Relaxed structures from a DFT study of the reaction Ge (adatom) + Si (top layer) → Ge (top layer) + Si (adatom) (an adatom's exchange into the top layer) on clean Si(001)-2×1, strained by +1.5% in its plane

They can include metastable forms and reference structures, such as a clean host or a free molecule. Learned potentials proposed many of the starting structures, and made any amorphous part.

A slab (GeH32Si112, net moment 2 μB), relaxed in r2SCAN+rVV10 with the first 64 atoms held:
145
Lattice="15.6054 0 0 0 15.6054 0 0 0 22.5" pbc="T T F"
H 1.951 0.807 6
H 5.852 0.807 6
H 9.753 0.807 6
H 13.655 0.807 6
H 1.951 3.094 6
H 5.852 3.094 6
H 9.753 3.094 6
H 13.655 3.094 6
H 1.951 4.708 6
H 5.852 4.708 6
H 9.753 4.708 6
H 13.655 4.708 6
H 1.951 6.996 6
H 5.852 6.996 6
H 9.753 6.996 6
H 13.655 6.996 6
H 1.951 8.61 6
H 5.852 8.61 6
H 9.753 8.61 6
H 13.655 8.61 6
H 1.951 10.897 6
H 5.852 10.897 6
H 9.753 10.897 6
H 13.655 10.897 6
H 1.951 12.511 6
H 5.852 12.511 6
H 9.753 12.511 6
H 13.655 12.511 6
H 1.951 14.798 6
H 5.852 14.798 6
H 9.753 14.798 6
H 13.655 14.798 6
Si 1.951 1.951 6.955
Si 5.852 1.951 6.955
Si 9.753 1.951 6.955
Si 13.655 1.951 6.955
Si 1.951 5.852 6.955
Si 5.852 5.852 6.955
Si 9.753 5.852 6.955
Si 13.655 5.852 6.955
Si 1.951 9.753 6.955
Si 5.852 9.753 6.955
Si 9.753 9.753 6.955
Si 13.655 9.753 6.955
Si 1.951 13.655 6.955
Si 5.852 13.655 6.955
Si 9.753 13.655 6.955
Si 13.655 13.655 6.955
Si 0 1.951 8.3
Si 3.901 1.951 8.3
Si 7.803 1.951 8.3
Si 11.704 1.951 8.3
Si 0 5.852 8.3
Si 3.901 5.852 8.3
Si 7.803 5.852 8.3
Si 11.704 5.852 8.3
Si 0 9.753 8.3
Si 3.901 9.753 8.3
Si 7.803 9.753 8.3
Si 11.704 9.753 8.3
Si 0 13.655 8.3
Si 3.901 13.655 8.3
Si 7.803 13.655 8.3
Si 11.704 13.655 8.3
Si 3.951 0.001 9.632
Si 7.764 3.902 9.648
Si 11.741 3.904 9.634
Si 15.556 3.903 9.634
Si 3.946 7.799 9.627
Si 7.771 7.802 9.634
Si 11.745 7.8 9.648
Si 15.578 7.798 9.646
Si 3.926 11.709 9.641
Si 11.73 11.703 9.639
Si 15.561 11.708 9.624
Si 7.776 15.601 9.645
Si 15.574 0.001 9.651
Si 3.932 3.904 9.653
Si 7.767 11.705 9.654
Si 11.735 15.603 9.659
Si 1.974 0.002 10.878
Si 1.927 3.903 10.881
Si 9.759 3.901 10.881
Si 1.974 7.802 10.877
Si 9.75 7.797 10.886
Si 1.927 11.707 10.875
Si 9.758 11.692 10.91
Si 9.747 15.587 10.923
Si 5.859 0.005 11.074
Si 13.658 0.003 11.104
Si 5.852 3.908 11.105
Si 13.647 3.904 11.078
Si 5.854 7.803 11.06
Si 13.667 7.794 11.092
Si 5.835 11.722 11.083
Si 13.655 11.715 11.052
Si 1.952 1.952 12.187
Si 9.767 1.954 12.195
Si 1.951 5.854 12.189
Si 9.777 5.852 12.184
Si 9.743 9.733 12.198
Si 1.949 9.755 12.179
Si 9.74 13.626 12.242
Si 1.951 13.657 12.184
Si 5.812 9.754 12.435
Si 13.689 9.774 12.436
Si 5.851 1.945 12.484
Si 13.656 1.967 12.488
Si 13.646 5.84 12.499
Si 5.852 5.877 12.49
Si 13.666 13.64 12.479
Si 5.845 13.675 12.486
Si 7.86 9.745 13.634
Si 11.632 9.731 13.63
Si 3.786 1.848 13.713
Si 7.922 1.869 13.705
Si 0.118 2.061 13.713
Si 11.595 2.056 13.72
Si 0.115 5.745 13.716
Si 11.557 5.754 13.715
Si 7.94 5.915 13.71
Si 3.784 5.968 13.72
Si 3.777 9.653 13.702
Si 0.12 9.862 13.702
Si 0.121 13.546 13.712
Si 11.618 13.559 13.734
Si 7.9 13.71 13.724
Si 3.782 13.768 13.712
Si 0.99 0.002 14.435
Si 2.915 3.907 14.438
Si 0.991 7.804 14.431
Si 2.908 11.71 14.431
Si 10.725 15.603 14.437
Si 8.848 3.892 14.459
Si 11.073 7.794 14.822
Si 8.511 11.687 14.773
Si 8.514 7.879 14.91
Si 10.874 11.601 14.871
Si 8.502 15.601 15.038
Si 3.217 0.005 15.128
Si 0.689 3.903 15.129
Si 11.065 3.902 15.141
Si 3.219 7.815 15.131
Si 0.68 11.701 15.128
Ge 9.916 8.946 16.551

A slab (GeH32Si112), relaxed in r2SCAN+rVV10 with the first 64 atoms held:
145
Lattice="15.6054 0 0 0 15.6054 0 0 0 22.5" pbc="T T F"
H 1.951 0.807 6
H 5.852 0.807 6
H 9.753 0.807 6
H 13.655 0.807 6
H 1.951 3.094 6
H 5.852 3.094 6
H 9.753 3.094 6
H 13.655 3.094 6
H 1.951 4.708 6
H 5.852 4.708 6
H 9.753 4.708 6
H 13.655 4.708 6
H 1.951 6.996 6
H 5.852 6.996 6
H 9.753 6.996 6
H 13.655 6.996 6
H 1.951 8.61 6
H 5.852 8.61 6
H 9.753 8.61 6
H 13.655 8.61 6
H 1.951 10.897 6
H 5.852 10.897 6
H 9.753 10.897 6
H 13.655 10.897 6
H 1.951 12.511 6
H 5.852 12.511 6
H 9.753 12.511 6
H 13.655 12.511 6
H 1.951 14.798 6
H 5.852 14.798 6
H 9.753 14.798 6
H 13.655 14.798 6
Si 1.951 1.951 6.955
Si 5.852 1.951 6.955
Si 9.753 1.951 6.955
Si 13.655 1.951 6.955
Si 1.951 5.852 6.955
Si 5.852 5.852 6.955
Si 9.753 5.852 6.955
Si 13.655 5.852 6.955
Si 1.951 9.753 6.955
Si 5.852 9.753 6.955
Si 9.753 9.753 6.955
Si 13.655 9.753 6.955
Si 1.951 13.655 6.955
Si 5.852 13.655 6.955
Si 9.753 13.655 6.955
Si 13.655 13.655 6.955
Si 0 1.951 8.3
Si 3.901 1.951 8.3
Si 7.803 1.951 8.3
Si 11.704 1.951 8.3
Si 0 5.852 8.3
Si 3.901 5.852 8.3
Si 7.803 5.852 8.3
Si 11.704 5.852 8.3
Si 0 9.753 8.3
Si 3.901 9.753 8.3
Si 7.803 9.753 8.3
Si 11.704 9.753 8.3
Si 0 13.655 8.3
Si 3.901 13.655 8.3
Si 7.803 13.655 8.3
Si 11.704 13.655 8.3
Si 3.962 0.001 9.637
Si 7.785 0.002 9.64
Si 11.767 -0.001 9.639
Si 3.923 3.902 9.649
Si 7.75 3.905 9.65
Si 15.548 3.898 9.632
Si 3.953 7.798 9.626
Si 7.789 7.802 9.646
Si 11.759 7.806 9.646
Si 15.588 7.8 9.637
Si 3.911 11.708 9.641
Si 7.748 11.704 9.643
Si 11.723 11.702 9.645
Si 15.539 11.706 9.637
Si 15.587 15.603 9.646
Si 11.714 3.906 9.654
Si 1.983 0 10.879
Si 9.782 0.006 10.875
Si 1.92 3.899 10.878
Si 9.72 3.932 10.918
Si 1.98 7.799 10.874
Si 9.779 7.821 10.902
Si 1.912 11.706 10.879
Si 9.728 11.698 10.891
Si 5.878 0.007 11.084
Si 5.834 3.905 11.098
Si 13.639 3.89 11.076
Si 5.863 7.782 11.058
Si 13.686 7.789 11.079
Si 5.822 11.709 11.075
Si 13.63 11.697 11.09
Si 13.679 15.596 11.095
Si 1.955 1.949 12.187
Si 9.77 1.955 12.198
Si 1.958 5.851 12.183
Si 9.778 5.891 12.244
Si 1.94 9.75 12.179
Si 9.779 9.764 12.219
Si 1.946 13.656 12.188
Si 9.784 13.656 12.175
Si 5.796 9.733 12.423
Si 13.661 1.946 12.482
Si 5.858 1.951 12.493
Si 13.673 5.83 12.464
Si 5.859 5.861 12.495
Si 13.657 9.735 12.469
Si 13.639 13.644 12.5
Si 5.839 13.661 12.478
Si 7.832 9.787 13.646
Si 3.788 1.846 13.718
Si 11.605 1.847 13.722
Si 0.121 2.048 13.714
Si 7.929 2.069 13.723
Si 0.123 5.741 13.705
Si 3.787 5.957 13.713
Si 11.65 5.952 13.732
Si 3.768 9.642 13.702
Si 11.611 9.686 13.71
Si 0.109 9.847 13.705
Si 0.109 13.55 13.718
Si 7.931 13.653 13.677
Si 11.552 13.741 13.725
Si 3.779 13.762 13.719
Si 7.917 5.822 13.757
Si 2.907 3.901 14.439
Si 10.757 3.918 14.413
Si 0.996 7.796 14.433
Si 2.902 11.702 14.432
Si 0.998 15.601 14.444
Si 8.862 0.048 14.466
Si 8.811 7.86 14.537
Si 11.08 11.691 14.843
Si 8.436 11.678 14.889
Si 3.228 0.002 15.138
Si 0.68 3.898 15.125
Si 8.526 3.932 15.095
Si 3.224 7.801 15.13
Si 0.675 11.695 15.119
Si 11.082 -0.001 15.152
Ge 11.141 7.836 15.318
Si 9.798 10.606 16.397
